Relaxed structures from a DFT study of BuNH2 adsorbed on bare θ-TaN(0001), ending in Ta

They can include metastable forms and reference structures, such as a clean host or a free molecule. Learned potentials proposed many of the starting structures, and made any amorphous part.

A slab (C4H11N37Ta48), relaxed in r2SCAN+rVV10 with the first 36 atoms held:
100
Lattice="10.1499 0 0 -5.0749 8.79 0 0 0 30" pbc="T T F"
Ta 0 0 5
Ta 5.075 0 5
Ta 2.537 1.465 5
Ta 7.612 1.465 5
Ta 0 2.93 5
Ta 5.075 2.93 5
Ta -2.537 4.395 5
Ta 2.537 4.395 5
Ta 0 5.86 5
Ta 5.075 5.86 5
Ta -2.537 7.325 5
Ta 2.537 7.325 5
N 3.383 0 6.44
N 8.458 0 6.44
N 0.846 1.465 6.44
N 5.921 1.465 6.44
N -1.692 2.93 6.44
N 3.383 2.93 6.44
N 0.846 4.395 6.44
N 5.921 4.395 6.44
N -1.692 5.86 6.44
N 3.383 5.86 6.44
N -4.229 7.325 6.44
N 0.846 7.325 6.44
Ta 0 0 7.88
Ta 5.075 0 7.88
Ta 2.537 1.465 7.88
Ta 7.612 1.465 7.88
Ta 0 2.93 7.88
Ta 5.075 2.93 7.88
Ta -2.537 4.395 7.88
Ta 2.537 4.395 7.88
Ta 0 5.86 7.88
Ta 5.075 5.86 7.88
Ta -2.537 7.325 7.88
Ta 2.537 7.325 7.88
N 3.381 0.002 9.325
N 8.458 0 9.322
N 0.848 1.464 9.325
N 5.92 1.464 9.321
N -1.692 2.929 9.322
N 3.381 2.926 9.325
N 0.845 4.394 9.322
N 5.92 4.395 9.321
N -1.691 5.86 9.322
N 3.383 5.859 9.321
N -4.23 7.325 9.322
N 0.845 7.324 9.322
Ta 0.003 0 10.771
Ta 5.074 0.002 10.769
Ta 2.537 1.464 10.784
Ta 7.612 1.465 10.766
Ta 0.002 2.93 10.771
Ta 5.073 2.929 10.768
Ta -2.538 4.396 10.765
Ta 2.537 4.393 10.769
Ta 0 5.86 10.767
Ta 5.074 5.86 10.766
Ta -2.539 7.328 10.77
Ta 2.538 7.325 10.764
N 3.38 0.003 12.194
N 0.85 1.463 12.194
N 5.922 1.464 12.174
N -1.692 2.93 12.173
N 3.379 2.924 12.191
N 0.844 4.396 12.176
N 5.919 4.394 12.171
N -1.695 5.86 12.172
N 3.382 5.858 12.171
N 0.845 7.325 12.172
N 5.918 7.322 12.178
N 3.385 8.788 12.175
Ta 7.608 1.464 13.641
Ta -0.026 2.938 13.638
Ta 5.083 2.949 13.632
Ta 2.549 4.416 13.634
Ta 7.607 4.391 13.639
Ta 0 5.862 13.647
Ta 5.075 5.852 13.642
Ta -2.524 7.296 13.637
Ta 2.536 7.324 13.637
Ta 0.013 8.766 13.635
Ta 5.049 8.785 13.648
Ta 2.527 1.459 13.758
N 2.563 1.482 16.045
H 0.052 0.108 16.056
H 3.572 1.53 16.189
H 2.213 2.401 16.314
H 0.05 2.527 16.513
H -2.72 8.265 16.598
H 8.026 1.278 16.727
C 1.997 0.447 16.952
C 0.486 0.472 17.009
C -0.126 1.824 17.344
C 8.526 1.732 17.588
H 8.085 2.718 17.743
H -4.906 8.512 17.742
H 2.398 0.609 17.959
H 0.377 2.252 18.221
H 8.309 1.112 18.461

A slab (C4H11N37Ta48), relaxed in r2SCAN+rVV10 with the first 36 atoms held:
100
Lattice="10.1499 0 0 -5.0749 8.79 0 0 0 30" pbc="T T F"
Ta 0 0 5
Ta 5.075 0 5
Ta 2.537 1.465 5
Ta 7.612 1.465 5
Ta 0 2.93 5
Ta 5.075 2.93 5
Ta -2.537 4.395 5
Ta 2.537 4.395 5
Ta 0 5.86 5
Ta 5.075 5.86 5
Ta -2.537 7.325 5
Ta 2.537 7.325 5
N 3.383 0 6.44
N 8.458 0 6.44
N 0.846 1.465 6.44
N 5.921 1.465 6.44
N -1.692 2.93 6.44
N 3.383 2.93 6.44
N 0.846 4.395 6.44
N 5.921 4.395 6.44
N -1.692 5.86 6.44
N 3.383 5.86 6.44
N -4.229 7.325 6.44
N 0.846 7.325 6.44
Ta 0 0 7.88
Ta 5.075 0 7.88
Ta 2.537 1.465 7.88
Ta 7.612 1.465 7.88
Ta 0 2.93 7.88
Ta 5.075 2.93 7.88
Ta -2.537 4.395 7.88
Ta 2.537 4.395 7.88
Ta 0 5.86 7.88
Ta 5.075 5.86 7.88
Ta -2.537 7.325 7.88
Ta 2.537 7.325 7.88
N 8.458 0 9.322
N 0.845 1.464 9.322
N 5.921 1.465 9.322
N 3.383 2.93 9.322
N 8.456 2.931 9.325
N 0.845 4.394 9.322
N 5.923 4.394 9.325
N -1.693 5.856 9.325
N 3.383 5.859 9.321
N -4.229 7.324 9.321
N 0.845 7.324 9.321
N -1.692 8.789 9.321
Ta 0 0 10.766
Ta 5.075 -0.001 10.766
Ta 2.538 1.465 10.765
Ta 7.611 1.467 10.771
Ta -0.001 2.932 10.77
Ta 5.078 2.93 10.77
Ta 2.537 4.395 10.767
Ta 7.612 4.394 10.784
Ta -0.002 5.858 10.769
Ta 5.077 5.861 10.769
Ta -2.538 7.322 10.769
Ta 2.537 7.325 10.764
N 8.455 0.001 12.174
N 0.847 1.464 12.173
N 5.92 1.461 12.179
N 3.386 2.927 12.172
N 8.454 2.933 12.194
N 0.847 4.394 12.176
N 5.924 4.395 12.194
N -1.695 5.854 12.192
N 3.382 5.86 12.172
N 0.844 7.322 12.172
N 5.919 7.326 12.175
N -1.693 8.787 12.172
Ta 7.625 1.44 13.649
Ta 2.539 1.458 13.641
Ta 0.022 2.912 13.636
Ta 5.04 2.928 13.637
Ta 2.54 4.397 13.647
Ta 0.008 5.877 13.637
Ta 5.045 5.862 13.633
Ta -2.526 7.338 13.634
Ta 2.536 7.325 13.637
Ta -5.073 8.787 13.642
Ta -0.008 8.784 13.64
Ta 7.61 4.382 13.757
H 7.732 1.656 15.986
N 7.533 4.351 16.05
H -2.977 5.29 16.216
H 5.778 3.254 16.38
H -1.648 4.372 16.368
C 6.757 3.375 16.861
H 2.567 8.07 16.872
C 7.456 2.043 16.989
H 5.69 0.845 17.095
H 8.42 2.164 17.499
C 6.603 0.994 17.684
C 2.261 8.462 17.847
H 6.579 3.79 17.86
H 1.628 7.712 18.323
H 3.163 8.581 18.453
H 6.286 1.376 18.662

A slab (C4H11N37Ta48), relaxed in r2SCAN+rVV10 with the first 36 atoms held:
100
Lattice="10.1499 0 0 -5.0749 8.79 0 0 0 30" pbc="T T F"
Ta 0 0 5
Ta 5.075 0 5
Ta 2.537 1.465 5
Ta 7.612 1.465 5
Ta 0 2.93 5
Ta 5.075 2.93 5
Ta -2.537 4.395 5
Ta 2.537 4.395 5
Ta 0 5.86 5
Ta 5.075 5.86 5
Ta -2.537 7.325 5
Ta 2.537 7.325 5
N 3.383 0 6.44
N 8.458 0 6.44
N 0.846 1.465 6.44
N 5.921 1.465 6.44
N -1.692 2.93 6.44
N 3.383 2.93 6.44
N 0.846 4.395 6.44
N 5.921 4.395 6.44
N -1.692 5.86 6.44
N 3.383 5.86 6.44
N -4.229 7.325 6.44
N 0.846 7.325 6.44
Ta 0 0 7.88
Ta 5.075 0 7.88
Ta 2.537 1.465 7.88
Ta 7.612 1.465 7.88
Ta 0 2.93 7.88
Ta 5.075 2.93 7.88
Ta -2.537 4.395 7.88
Ta 2.537 4.395 7.88
Ta 0 5.86 7.88
Ta 5.075 5.86 7.88
Ta -2.537 7.325 7.88
Ta 2.537 7.325 7.88
N 3.382 -0.001 9.321
N 0.845 1.463 9.322
N 5.92 1.465 9.321
N 3.383 2.93 9.322
N 8.458 2.929 9.321
N 0.845 4.395 9.321
N 5.919 4.397 9.325
N -1.692 5.859 9.321
N 3.386 5.859 9.325
N 0.845 7.324 9.322
N 5.918 7.322 9.325
N 3.383 8.789 9.322
Ta 5.075 0 10.765
Ta 2.537 1.465 10.766
Ta 7.612 1.466 10.766
Ta 0 2.929 10.765
Ta 5.074 2.933 10.769
Ta -2.539 4.397 10.769
Ta 2.54 4.395 10.769
Ta 0 5.86 10.767
Ta 5.074 5.86 10.784
Ta -2.539 7.323 10.769
Ta 2.541 7.325 10.77
Ta 5.073 8.787 10.771
N 8.456 0.002 12.179
N 0.843 1.46 12.174
N 5.919 1.465 12.171
N 3.381 2.927 12.174
N 8.456 2.931 12.172
N 0.845 4.391 12.172
N 5.918 4.399 12.192
N -1.689 5.859 12.175
N 3.386 5.859 12.195
N 0.848 7.323 12.172
N 5.917 7.319 12.194
N -1.691 8.788 12.173
Ta 0.006 0.021 13.648
Ta 5.075 0.001 13.642
Ta 2.537 1.463 13.64
Ta 7.601 1.47 13.641
Ta 0 2.925 13.638
Ta 5.083 2.913 13.636
Ta -2.525 4.375 13.636
Ta 2.512 4.389 13.638
Ta 0.006 5.852 13.647
Ta -2.516 7.336 13.634
Ta 2.5 7.327 13.638
Ta 5.081 5.862 13.757
H 4.891 8.563 15.978
N 5.073 5.907 16.063
H 5.397 4.957 16.239
H 4.097 5.923 16.354
H -3.302 6.963 16.422
H -0.096 2.172 16.833
C 5.86 6.862 16.887
H 1.869 0.617 17.042
C 5.178 8.206 16.991
H 4.218 8.104 17.512
C 0.968 0.477 17.651
C 0.235 1.8 17.807
H 6.007 6.448 17.891
H 0.878 2.561 18.252
H -0.651 1.691 18.438
H 1.304 0.111 18.629

A slab (C4H11N37Ta48), relaxed in rev-vdW-DF2 with the first 36 atoms held:
100
Lattice="10.1844 0 0 -5.0922 8.8199 0 0 0 30.102" pbc="T T F"
Ta 0 0 5.017
Ta 5.092 0 5.017
Ta 2.546 1.47 5.017
Ta 7.638 1.47 5.017
Ta 0 2.94 5.017
Ta 5.092 2.94 5.017
Ta -2.546 4.41 5.017
Ta 2.546 4.41 5.017
Ta 0 5.88 5.017
Ta 5.092 5.88 5.017
Ta -2.546 7.35 5.017
Ta 2.546 7.35 5.017
N 3.394 0 6.462
N 8.487 0 6.462
N 0.849 1.47 6.462
N 5.941 1.47 6.462
N -1.698 2.94 6.462
N 3.395 2.94 6.462
N 0.849 4.41 6.462
N 5.941 4.41 6.462
N -1.698 5.88 6.462
N 3.394 5.88 6.462
N -4.243 7.35 6.462
N 0.849 7.35 6.462
Ta 0 0 7.907
Ta 5.092 0 7.907
Ta 2.546 1.47 7.907
Ta 7.638 1.47 7.907
Ta 0 2.94 7.907
Ta 5.092 2.94 7.907
Ta -2.546 4.41 7.907
Ta 2.546 4.41 7.907
Ta 0 5.88 7.907
Ta 5.092 5.88 7.907
Ta -2.546 7.35 7.907
Ta 2.546 7.35 7.907
N 3.393 0.002 9.356
N 8.487 0 9.353
N 0.851 1.469 9.357
N 5.94 1.469 9.353
N -1.698 2.939 9.354
N 3.393 2.937 9.357
N 0.849 4.409 9.354
N 5.941 4.41 9.353
N -1.697 5.88 9.354
N 3.395 5.879 9.353
N 0.848 7.349 9.354
N -4.244 7.35 9.354
Ta 0.002 0 10.806
Ta 5.091 0.002 10.806
Ta 2.546 1.469 10.817
Ta 7.638 1.47 10.803
Ta 0.002 2.94 10.806
Ta 5.09 2.939 10.805
Ta -2.546 4.41 10.802
Ta 2.546 4.408 10.806
Ta 0.001 5.88 10.803
Ta 5.092 5.88 10.803
Ta -2.546 7.352 10.806
Ta 2.546 7.35 10.802
N 3.391 0.006 12.235
N 0.856 1.468 12.235
N 5.94 1.469 12.217
N 3.389 2.932 12.233
N 8.486 2.939 12.215
N 0.848 4.41 12.218
N 5.94 4.41 12.215
N -1.699 5.879 12.215
N 3.395 5.879 12.215
N 0.848 7.349 12.215
N 5.939 7.348 12.219
N 3.396 8.819 12.217
Ta 7.636 1.469 13.684
Ta -0.022 2.944 13.679
Ta 5.1 2.955 13.677
Ta 2.555 4.428 13.678
Ta 7.634 4.407 13.684
Ta 0 5.88 13.689
Ta 5.093 5.877 13.686
Ta -2.535 7.326 13.679
Ta 2.546 7.348 13.682
Ta 0.011 8.8 13.678
Ta 5.071 8.817 13.687
Ta 2.533 1.462 13.793
H 0.124 0.077 16.147
N 2.606 1.497 16.091
H 3.627 1.571 16.217
H 2.235 2.418 16.361
H -2.64 8.296 16.645
H 0.068 2.495 16.651
H 8.098 1.212 16.863
C 2.08 0.447 17.014
C 0.564 0.436 17.109
C -0.078 1.769 17.479
C 8.61 1.635 17.744
H -4.811 8.48 17.84
H 2.507 0.613 18.019
H 8.15 2.611 17.958
H 0.43 2.197 18.363
H 8.417 0.965 18.596

A slab (C4H11N37Ta48), relaxed in vdW-DF2 with the first 36 atoms held:
100
Lattice="10.427 0 0 -5.2135 9.03 0 0 0 30.819" pbc="T T F"
Ta 0 0 5.137
Ta 5.214 0 5.137
Ta 2.606 1.505 5.137
Ta 7.82 1.505 5.137
Ta 0 3.01 5.137
Ta 5.214 3.01 5.137
Ta -2.606 4.515 5.137
Ta 2.606 4.515 5.137
Ta 0 6.02 5.137
Ta 5.213 6.02 5.137
Ta -2.606 7.525 5.137
Ta 2.606 7.525 5.137
N 3.475 0 6.616
N 8.689 0 6.616
N 0.869 1.505 6.616
N 6.083 1.505 6.616
N -1.738 3.01 6.616
N 3.475 3.01 6.616
N 0.869 4.515 6.616
N 6.083 4.515 6.616
N -1.738 6.02 6.616
N 3.475 6.02 6.616
N -4.345 7.525 6.616
N 0.869 7.525 6.616
Ta 0 0 8.095
Ta 5.214 0 8.095
Ta 2.606 1.505 8.095
Ta 7.82 1.505 8.095
Ta 0 3.01 8.095
Ta 5.214 3.01 8.095
Ta -2.606 4.515 8.095
Ta 2.606 4.515 8.095
Ta 0 6.02 8.095
Ta 5.213 6.02 8.095
Ta -2.606 7.525 8.095
Ta 2.606 7.525 8.095
N 3.474 0.002 9.579
N 8.689 0 9.575
N 0.872 1.504 9.579
N 6.081 1.504 9.575
N 3.473 3.006 9.58
N 8.689 3.009 9.576
N 0.869 4.513 9.575
N 6.082 4.514 9.575
N -1.737 6.019 9.575
N 3.476 6.019 9.575
N -4.345 7.525 9.575
N 0.868 7.524 9.576
Ta 0.003 0 11.064
Ta 5.212 0.002 11.065
Ta 2.606 1.504 11.081
Ta 7.82 1.505 11.061
Ta 0.003 3.01 11.064
Ta 5.211 3.008 11.064
Ta -2.607 4.515 11.059
Ta 2.606 4.512 11.064
Ta 0 6.02 11.061
Ta 5.213 6.02 11.06
Ta -2.608 7.528 11.064
Ta 2.607 7.525 11.059
N 3.471 0.005 12.521
N 0.876 1.503 12.52
N 6.083 1.503 12.499
N -1.738 3.009 12.496
N 3.47 3.002 12.519
N 0.867 4.515 12.5
N 6.081 4.513 12.496
N -1.74 6.02 12.496
N 3.474 6.018 12.496
N 0.868 7.524 12.497
N 6.08 7.521 12.499
N 3.478 9.028 12.497
Ta 7.818 1.503 14.018
Ta -0.028 3.013 14.01
Ta 5.226 3.031 14.008
Ta 2.618 4.537 14.01
Ta 7.816 4.511 14.017
Ta -0.001 6.019 14.023
Ta 5.213 6.016 14.019
Ta -2.594 7.496 14.01
Ta 2.606 7.522 14.015
Ta 0.014 9.004 14.011
Ta 5.186 9.025 14.013
Ta 2.593 1.495 14.149
N 2.701 1.584 16.526
H 3.708 1.717 16.649
H 0.267 0.115 16.743
H 2.285 2.48 16.788
H -2.57 8.597 17.149
H 0.162 2.524 17.387
C 2.251 0.519 17.514
H 8.458 1.197 17.554
C 0.73 0.445 17.685
C 0.055 1.748 18.155
C 8.981 1.554 18.445
H -4.687 8.675 18.407
H 2.719 0.732 18.481
H 8.515 2.492 18.753
H 0.563 2.121 19.054
H 8.829 0.819 19.241
